Relaxed structures: R-3 MnTiO3(01-12) on Pbam Ca2SnO4(010)

2 cells of MnTiO3(01-12) on 3 of Ca2SnO4(010), with [01-1-1] along [100]; the film is strained by +3.3% and −4.1% in the plane and +1.0% along its normal. The learned potential PET-MAD placed the film on the substrate, for up to three pairs of terminations. DFT then relaxed up to 6 Å on each side of the interface, with the rest of the substrate held and the rest of the film rigid, and the same atoms of each slab alone.

The interface (24 Ca, 20 Mn, 108 O, 12 Sn and 20 Ti atoms), relaxed in r2SCAN+rVV10:
184
Lattice="0 5.7479 0 -9.8038 0 0 0 0 50.4" pbc="T T F"
O -6.536 1.084 6.752
O -3.268 1.084 6.752
O 0 1.084 6.752
Sn -8.171 5.712 7.364
Sn -4.903 5.712 7.364
Sn -1.635 5.712 7.364
O -6.536 4.421 7.731
O -3.268 4.421 7.731
O 0 4.421 7.731
Ca -6.536 2.467 8.934
Ca -3.268 2.467 8.934
Ca 0 2.467 8.934
O -8.171 0.795 9.188
O -4.904 0.795 9.188
O -1.635 0.795 9.188
O -8.172 3.655 10.2
O -4.904 3.655 10.2
O -1.636 3.655 10.2
Ca -6.537 5.342 10.386
Ca -3.269 5.342 10.386
Ca -0.001 5.342 10.386
O -6.536 1.569 11.632
O -3.268 1.569 11.632
O 0 1.569 11.632
Sn -8.17 2.874 12.074
Sn -4.902 2.874 12.074
Sn -1.634 2.874 12.074
O -6.536 4.179 12.549
O -3.268 4.179 12.549
O 0 4.179 12.549
Ca -6.536 0.403 13.833
Ca -3.268 0.403 13.833
Ca 0 0.403 13.833
O -8.17 2.088 13.944
O -4.902 2.088 13.944
O -1.634 2.088 13.944
O -8.17 4.962 15.044
O -4.902 4.962 15.044
O -1.634 4.962 15.044
Ca -6.536 3.277 15.155
Ca -3.268 3.277 15.155
Ca 0 3.277 15.155
O -6.536 1.305 16.439
O -3.268 1.305 16.439
O 0 1.305 16.439
Sn -8.17 0 16.914
Sn -4.902 0 16.914
Sn -1.634 0 16.914
O -6.536 4.443 17.389
O -3.268 4.443 17.389
O 0 4.443 17.389
Ca -6.536 2.471 18.673
Ca -3.268 2.471 18.673
Ca 0 2.471 18.673
O -8.17 0.786 18.785
O -4.902 0.786 18.785
O -1.634 0.786 18.785
O -8.219 3.661 19.846
O -1.606 3.649 19.882
O -4.881 3.668 19.862
Ca -6.541 5.336 19.933
Ca -3.256 5.345 19.992
Ca -0.007 5.352 20.011
O -6.535 1.589 21.187
O -9.802 1.57 21.317
O -3.264 1.566 21.283
Sn -8.165 2.876 21.706
Sn -4.907 2.911 21.735
Sn -1.632 2.851 21.748
O -6.596 4.184 22.074
O -3.198 4.149 22.186
O -0.017 4.213 22.314
Ca -6.507 0.385 23.308
Ca -3.325 0.356 23.514
Ca -9.769 0.513 23.631
O -8.132 2.144 23.588
O -4.965 2.058 23.564
O -1.598 2.099 23.669
O -4.956 4.894 24.202
Ca -3.387 3.224 24.699
Ca -9.752 3.427 24.672
Ca -6.452 3.434 24.776
O -8.038 5.067 24.767
O -1.937 4.988 25.12
O -9.098 1.377 26.088
O -3.538 1.29 26.224
Ti -8.22 5.589 26.548
O -4.296 4.141 26.652
Ti -2.849 5.348 26.705
O -9.452 4.243 26.799
Mn -5.221 1.847 27.113
O -6.705 3.26 27.213
O -6.476 0.253 27.293
Mn -0.553 2.257 27.302
O -1.948 3.682 27.715
O -1.503 0.533 27.845
Ti -5.425 4.6 28.175
Mn -2.906 2.045 28.508
Mn -7.756 2.114 28.494
Ti -0.501 4.824 28.528
O -3.983 5.709 28.638
O -8.731 0.113 28.661
O -4.714 2.768 28.922
O -9.524 2.932 29.046
O -6.172 4.549 29.993
O -1.196 4.692 30.274
O -7.033 1.839 30.384
O -2.133 1.889 30.397
Mn -3.075 5.559 30.525
Mn -7.864 5.551 30.559
Ti -0.519 2.739 30.738
Ti -5.434 2.758 30.658
O -9.393 1.262 31.409
O -4.496 1.253 31.386
O -8.786 3.868 31.545
O -3.925 3.862 31.494
Ti -7.902 2.373 32.241
Ti -3.001 2.373 32.241
Mn -5.422 5.304 32.272
Mn -0.52 5.304 32.272
O -6.253 3.208 32.513
O -1.351 3.208 32.513
O -7.197 0.441 32.697
O -2.295 0.441 32.697
O -8.585 2.243 33.991
O -3.683 2.243 33.991
O -9.533 5.223 34.175
O -4.631 5.223 34.175
Ti -7.882 0.308 34.447
Ti -2.98 0.308 34.447
Mn -5.46 3.125 34.416
Mn -0.558 3.125 34.416
O -6.957 4.569 35.166
O -2.055 4.569 35.166
O -6.379 1.432 35.312
O -1.477 1.432 35.312
Ti -5.452 5.693 36.032
Ti -0.55 5.693 36.032
Mn -7.873 2.876 36.063
Mn -2.971 2.876 36.063
O -8.704 0.78 36.304
O -3.802 0.78 36.304
O -9.648 3.761 36.488
O -4.746 3.761 36.488
O -6.134 5.562 37.782
O -1.232 5.562 37.782
O -7.082 2.794 37.966
O -2.18 2.794 37.966
Mn -7.91 0.697 38.207
Mn -3.009 0.697 38.207
Ti -5.431 3.628 38.238
Ti -0.529 3.628 38.238
O -9.408 2.141 38.958
O -4.506 2.141 38.958
O -8.83 4.752 39.104
O -3.928 4.752 39.104
Mn -5.432 0.397 39.749
Mn -0.53 0.397 39.749
Ti -7.91 3.277 39.791
Ti -3.008 3.277 39.791
O -6.265 4.113 40.079
O -1.363 4.113 40.079
O -7.194 1.285 40.183
O -2.293 1.285 40.183
O -8.587 3.136 41.495
O -3.685 3.136 41.495
O -9.512 0.38 41.582
O -4.61 0.38 41.582
Ti -7.755 1.167 41.958
Ti -2.853 1.167 41.958
Mn -5.514 3.897 41.958
Mn -0.612 3.897 41.958
O -6.992 5.365 42.672
O -2.09 5.365 42.672
O -6.44 2.276 42.827
O -1.539 2.276 42.827
Ti -5.237 0.593 43.308
Ti -0.335 0.593 43.308
Mn -8.012 3.619 43.399
Mn -3.11 3.619 43.399
O -8.777 1.681 43.718
O -3.875 1.681 43.718
O -9.625 4.677 43.801
O -4.723 4.677 43.801

The strained slab of R-3 MnTiO3(01-12) alone (20 Mn, 60 O and 20 Ti atoms), relaxed in r2SCAN+rVV10:
100
Lattice="0 5.7479 0 -9.8038 0 0 0 0 30.24" pbc="T T F"
O -8.556 1.254 6.407
O -3.654 1.254 6.407
O -9.449 4.257 6.553
O -4.547 4.258 6.553
Mn -5.31 2.277 6.804
Mn -0.408 2.277 6.804
Ti -8.066 5.333 6.962
Ti -3.164 5.333 6.962
O -6.901 3.697 7.407
O -2 3.696 7.407
O -6.322 0.546 7.616
O -1.42 0.546 7.616
Mn -7.797 2.08 8.321
Mn -2.895 2.08 8.321
Ti -5.547 4.748 8.313
Ti -0.645 4.748 8.313
O -8.726 5.553 8.69
O -3.824 5.553 8.69
O -9.652 2.811 8.82
O -4.75 2.811 8.82
O -6.127 4.624 10.097
O -1.225 4.623 10.097
O -7.064 1.849 10.257
O -2.162 1.849 10.257
Ti -5.427 2.685 10.547
Ti -0.525 2.685 10.547
Mn -7.909 5.519 10.576
Mn -3.007 5.519 10.576
O -9.41 1.207 11.279
O -4.508 1.207 11.279
O -8.818 3.807 11.408
O -3.916 3.807 11.408
Ti -7.905 2.328 12.111
Ti -3.003 2.328 12.111
Mn -5.425 5.258 12.142
Mn -0.523 5.258 12.142
O -6.255 3.162 12.382
O -1.354 3.162 12.382
O -7.199 0.395 12.566
O -2.297 0.395 12.566
O -8.587 2.197 13.861
O -3.685 2.197 13.861
O -9.535 5.177 14.045
O -4.633 5.177 14.045
Ti -7.884 0.262 14.317
Ti -2.982 0.262 14.317
Mn -5.462 3.079 14.286
Mn -0.56 3.079 14.286
O -6.959 4.523 15.036
O -2.057 4.523 15.036
O -6.381 1.386 15.182
O -1.479 1.386 15.182
Mn -7.876 2.83 15.933
Mn -2.974 2.83 15.933
Ti -5.454 5.647 15.902
Ti -0.552 5.647 15.902
O -8.707 0.734 16.174
O -3.805 0.734 16.174
O -9.65 3.715 16.358
O -4.748 3.715 16.358
O -6.136 5.517 17.652
O -1.234 5.517 17.652
O -7.084 2.748 17.836
O -2.182 2.748 17.836
Mn -7.913 0.651 18.077
Mn -3.011 0.651 18.077
Ti -5.433 3.582 18.108
Ti -0.531 3.582 18.108
O -9.41 2.095 18.827
O -4.508 2.095 18.827
O -8.832 4.706 18.973
O -3.93 4.706 18.973
Mn -5.435 0.351 19.619
Mn -0.533 0.351 19.619
Ti -7.912 3.231 19.661
Ti -3.01 3.231 19.661
O -6.267 4.067 19.949
O -1.365 4.067 19.949
O -7.197 1.239 20.053
O -2.295 1.239 20.053
O -8.589 3.091 21.365
O -3.688 3.091 21.365
O -9.514 0.334 21.452
O -4.612 0.334 21.452
Ti -7.757 1.121 21.828
Ti -2.855 1.121 21.828
Mn -5.516 3.851 21.828
Mn -0.614 3.851 21.828
O -6.994 5.319 22.542
O -2.092 5.319 22.542
O -6.443 2.23 22.697
O -1.541 2.23 22.697
Ti -5.239 0.547 23.177
Ti -0.338 0.547 23.177
Mn -8.014 3.573 23.269
Mn -3.112 3.573 23.269
O -8.779 1.635 23.587
O -3.877 1.635 23.587
O -9.627 4.631 23.671
O -4.725 4.631 23.671

The interface (24 Ca, 20 Mn, 108 O, 12 Sn and 20 Ti atoms), relaxed in r2SCAN+rVV10:
184
Lattice="0 5.7479 0 -9.8038 0 0 0 0 50.4" pbc="T T F"
O -8.17 0.706 6.954
O -4.902 0.706 6.954
O -1.634 0.706 6.954
Ca -6.535 2.175 6.957
Ca -3.267 2.175 6.957
Ca 0.001 2.175 6.957
O -8.17 3.589 7.934
O -4.902 3.589 7.934
O -1.634 3.589 7.934
Ca -6.535 5.294 8.082
Ca -3.267 5.294 8.082
Ca 0 5.294 8.082
O -6.537 1.556 9.402
O -3.269 1.556 9.402
O -0.001 1.556 9.402
Sn -8.17 2.86 9.838
Sn -4.902 2.86 9.838
Sn -1.634 2.86 9.838
O -6.536 4.165 10.312
O -3.268 4.165 10.312
O 0 4.165 10.312
Ca -6.536 0.403 11.595
Ca -3.268 0.403 11.595
Ca 0 0.403 11.595
O -8.17 2.088 11.707
O -4.902 2.088 11.707
O -1.634 2.088 11.707
O -8.17 4.962 12.806
O -4.902 4.962 12.806
O -1.634 4.962 12.806
Ca -6.536 3.277 12.918
Ca -3.268 3.277 12.918
Ca 0 3.277 12.918
O -6.536 1.305 14.201
O -3.268 1.305 14.201
O 0 1.305 14.201
Sn -8.17 0 14.677
Sn -4.902 0 14.677
Sn -1.634 0 14.677
O -6.536 4.443 15.152
O -3.268 4.443 15.152
O 0 4.443 15.152
Ca -6.536 2.471 16.435
Ca -3.268 2.471 16.435
Ca 0 2.471 16.435
O -8.17 0.786 16.547
O -4.902 0.786 16.547
O -1.634 0.786 16.547
O -8.17 3.66 17.646
O -4.902 3.66 17.646
O -1.634 3.66 17.646
Ca -6.536 5.345 17.758
Ca -3.268 5.345 17.758
Ca 0 5.345 17.758
O -6.536 1.569 19.042
O -3.268 1.569 19.042
O 0 1.569 19.042
Sn -8.17 2.874 19.517
Sn -4.902 2.874 19.517
Sn -1.634 2.874 19.517
O -3.253 4.169 19.944
O -9.797 4.192 19.956
O -6.558 4.17 19.966
Ca -3.238 0.407 21.125
Ca -9.783 0.398 21.246
Ca -6.574 0.402 21.205
O -8.194 2.098 21.393
O -4.887 2.075 21.365
O -1.621 2.111 21.406
O -4.91 4.978 22.194
O -1.592 5.065 22.406
Ca -6.514 3.238 22.588
Ca -3.267 3.337 22.571
O -8.206 4.873 22.582
Ca -0.04 3.264 22.745
O -6.524 1.179 23.629
O -9.739 1.27 23.936
Sn -4.871 0.064 24.009
O -3.372 1.501 24.007
Sn -1.702 0.176 24.255
Sn -8.132 0.035 24.352
O -3.32 4.657 24.439
O -6.213 4.382 24.672
O -0.269 4.501 24.963
O -7.36 0.371 26.165
O -1.846 0.511 26.276
Mn -3.607 1.531 26.559
O -7.881 3.375 26.561
O -2.726 3.411 26.57
Ti -6.32 4.239 26.588
Ti -1.18 4.331 26.724
Mn -8.758 1.503 26.962
O -5.241 2.8 27.177
O -4.717 5.463 27.23
O -0.342 2.86 27.581
O -9.576 5.443 27.708
Ti -3.754 4.018 28.132
Mn -6.099 1.124 28.209
Mn -1.34 1.145 28.327
Ti -8.604 4.003 28.353
O -6.93 4.814 28.502
O -2.169 4.87 28.548
O -3.139 2.008 28.677
O -7.876 2.022 28.794
O -4.417 3.843 29.917
O -9.283 3.845 30.087
O -5.362 1.049 30.162
O -0.453 1.062 30.196
Ti -3.746 1.924 30.432
Mn -1.323 4.72 30.445
Ti -8.626 1.889 30.499
Mn -6.178 4.721 30.451
O -7.699 0.413 31.198
O -2.811 0.437 31.172
O -7.099 3.024 31.338
O -2.22 3.025 31.299
Ti -6.207 1.543 32.038
Ti -1.306 1.543 32.038
Mn -8.629 4.473 32.069
Mn -3.727 4.473 32.069
O -9.46 2.377 32.31
O -4.558 2.377 32.31
O -5.502 5.358 32.494
O -0.6 5.358 32.494
O -6.89 1.412 33.788
O -1.988 1.412 33.788
O -7.838 4.392 33.973
O -2.936 4.392 33.973
Mn -8.666 2.294 34.214
Mn -3.764 2.294 34.214
Ti -6.187 5.225 34.245
Ti -1.285 5.225 34.245
O -5.262 3.738 34.964
O -0.36 3.738 34.964
O -9.585 0.601 35.11
O -4.684 0.601 35.11
Ti -8.658 4.862 35.83
Ti -3.757 4.862 35.83
Mn -6.178 2.045 35.861
Mn -1.276 2.045 35.861
O -7.009 5.697 36.102
O -2.107 5.697 36.102
O -7.953 2.93 36.285
O -3.051 2.93 36.285
O -9.341 4.732 37.58
O -4.439 4.732 37.58
O -5.387 1.964 37.764
O -0.485 1.964 37.764
Ti -8.638 2.797 38.036
Ti -3.736 2.797 38.036
Mn -6.215 5.614 38.005
Mn -1.314 5.614 38.005
O -7.713 1.31 38.755
O -2.811 1.31 38.755
O -7.135 3.921 38.901
O -2.233 3.921 38.901
Mn -8.639 5.314 39.546
Mn -3.737 5.314 39.546
Ti -6.215 2.446 39.588
Ti -1.313 2.446 39.588
O -9.472 3.282 39.877
O -4.57 3.282 39.877
O -5.5 0.454 39.981
O -0.598 0.454 39.981
O -6.892 2.306 41.293
O -1.99 2.306 41.293
O -7.817 5.297 41.38
O -2.915 5.297 41.38
Ti -6.06 0.336 41.756
Ti -1.158 0.336 41.756
Mn -8.721 3.066 41.756
Mn -3.819 3.066 41.756
O -5.297 4.534 42.469
O -0.395 4.534 42.469
O -9.647 1.445 42.625
O -4.745 1.445 42.625
Ti -8.444 5.51 43.105
Ti -3.542 5.51 43.105
Mn -6.317 2.788 43.197
Mn -1.415 2.788 43.197
O -7.082 0.85 43.515
O -2.18 0.85 43.515
O -7.93 3.846 43.599
O -3.028 3.846 43.599

The interface (24 Ca, 20 Mn, 108 O, 12 Sn and 20 Ti atoms), relaxed in r2SCAN+rVV10:
184
Lattice="0 5.7479 0 -9.8038 0 0 0 0 50.4" pbc="T T F"
O -8.172 3.879 6.714
O -4.905 3.879 6.714
O -1.637 3.879 6.714
Ca -6.538 5.237 6.95
Ca -3.27 5.237 6.95
Ca -0.002 5.237 6.95
O -6.536 1.515 8.019
O -3.268 1.515 8.019
O 0 1.515 8.019
Sn -8.17 2.851 8.449
Sn -4.902 2.851 8.449
Sn -1.634 2.851 8.449
O -6.537 4.139 9.03
O -3.268 4.139 9.03
O -0.001 4.139 9.03
Ca -9.803 0.41 10.271
Ca -6.535 0.41 10.271
Ca -3.267 0.41 10.271
O -8.17 2.075 10.331
O -4.902 2.075 10.331
O -1.634 2.075 10.331
O -8.171 4.96 11.448
O -4.903 4.96 11.448
O -1.635 4.96 11.448
Ca -6.536 3.277 11.544
Ca -3.268 3.277 11.544
Ca 0 3.277 11.544
O -6.536 1.305 12.828
O -3.268 1.305 12.828
O 0 1.305 12.828
Sn -8.17 0 13.303
Sn -4.902 0 13.303
Sn -1.634 0 13.303
O -6.536 4.443 13.778
O -3.268 4.443 13.778
O 0 4.443 13.778
Ca -6.536 2.471 15.062
Ca -3.268 2.471 15.062
Ca 0 2.471 15.062
O -8.17 0.786 15.173
O -4.902 0.786 15.173
O -1.634 0.786 15.173
O -8.17 3.66 16.273
O -4.902 3.66 16.273
O -1.634 3.66 16.273
Ca -6.536 5.345 16.384
Ca -3.268 5.345 16.384
Ca 0 5.345 16.384
O -6.536 1.569 17.668
O -3.268 1.569 17.668
O 0 1.569 17.668
Sn -8.17 2.874 18.143
Sn -4.902 2.874 18.143
Sn -1.634 2.874 18.143
O -6.536 4.179 18.618
O -3.268 4.179 18.618
O 0 4.179 18.618
Ca -6.535 0.353 19.839
Ca -9.777 0.446 19.913
Ca -3.294 0.433 19.908
O -8.135 2.093 20.01
O -4.938 2.083 20.005
O -1.63 2.113 20.012
Ca -3.26 3.32 21.131
Ca -0.003 3.35 21.121
O -8.103 4.943 21.108
O -4.967 4.915 21.092
O -1.632 5.08 21.065
Ca -6.538 3.193 21.356
O -9.629 1.334 22.382
O -3.454 1.304 22.367
Sn -1.652 0.145 22.941
O -6.508 1.274 22.858
Sn -4.865 5.638 22.973
Sn -8.188 5.686 22.991
O -3.177 4.426 23.267
O -0.074 4.508 23.297
O -6.544 4.448 23.535
O -1.685 1.429 24.448
Ca -9.676 2.587 24.401
Ca -3.52 2.589 24.494
O -4.366 0.489 24.93
O -8.531 0.615 24.997
Ca -6.472 1.297 25.242
O -4.96 2.514 26.441
O -9.799 2.44 26.609
O -0.891 5.313 26.696
Ti -4.191 0.491 26.817
Ti -9.216 0.567 26.783
O -5.875 5.457 26.77
Mn -1.667 3.365 27.083
Mn -6.568 3.574 27.074
O -3.263 4.738 27.493
O -2.689 1.605 27.61
O -7.505 1.724 27.581
O -8.159 4.87 27.619
Mn -4.204 3.046 28.423
Mn -9.04 3.139 28.444
Ti -1.744 0.161 28.451
Ti -6.701 0.285 28.487
O -4.999 1.018 28.742
O -0.137 0.981 28.761
O -5.949 4.019 28.978
O -1.076 3.972 28.962
O -2.445 0.034 30.199
O -7.34 0.08 30.248
O -8.287 3.012 30.37
O -3.393 2.999 30.368
Mn -9.161 0.923 30.667
Mn -4.24 0.917 30.654
Ti -1.784 3.849 30.689
Ti -6.669 3.866 30.687
O -5.742 2.38 31.393
O -0.841 2.369 31.397
O -5.146 4.977 31.546
O -0.253 4.969 31.538
Ti -9.15 3.489 32.245
Ti -4.248 3.489 32.245
Mn -6.67 0.671 32.276
Mn -1.768 0.671 32.276
O -7.5 4.324 32.516
O -2.599 4.324 32.516
O -8.444 1.557 32.7
O -3.542 1.557 32.7
O -4.93 3.358 33.995
O -0.028 3.358 33.995
O -5.878 0.59 34.179
O -0.976 0.59 34.179
Mn -6.707 4.241 34.42
Mn -1.805 4.241 34.42
Ti -9.129 1.424 34.451
Ti -4.227 1.424 34.451
O -8.204 5.685 35.17
O -3.302 5.685 35.17
O -7.626 2.548 35.316
O -2.724 2.548 35.316
Ti -6.699 1.061 36.036
Ti -1.797 1.061 36.036
Mn -9.12 3.991 36.067
Mn -4.219 3.991 36.067
O -5.05 1.895 36.308
O -0.148 1.895 36.308
O -5.993 4.877 36.492
O -1.091 4.877 36.492
O -7.381 0.93 37.786
O -2.479 0.93 37.786
O -8.329 3.91 37.97
O -3.427 3.91 37.97
Mn -9.158 1.813 38.211
Mn -4.256 1.813 38.211
Ti -6.678 4.744 38.242
Ti -1.776 4.744 38.242
O -5.753 3.257 38.961
O -0.851 3.257 38.961
O -5.175 0.12 39.107
O -0.273 0.12 39.107
Mn -6.68 1.513 39.753
Mn -1.778 1.513 39.753
Ti -9.157 4.392 39.795
Ti -4.255 4.392 39.795
O -7.512 5.228 40.083
O -2.61 5.228 40.083
O -8.442 2.401 40.187
O -3.54 2.401 40.187
O -4.933 4.252 41.499
O -0.031 4.252 41.499
O -5.857 1.495 41.586
O -0.955 1.495 41.586
Ti -9.002 2.282 41.962
Ti -4.1 2.282 41.962
Mn -6.761 5.012 41.962
Mn -1.859 5.012 41.962
O -8.239 0.732 42.676
O -3.337 0.732 42.676
O -7.688 3.391 42.831
O -2.786 3.391 42.831
Ti -6.484 1.709 43.311
Ti -1.583 1.709 43.311
Mn -9.259 4.734 43.403
Mn -4.357 4.734 43.403
O -5.122 2.797 43.721
O -0.22 2.797 43.721
O -5.97 0.045 43.805
O -1.069 0.045 43.805
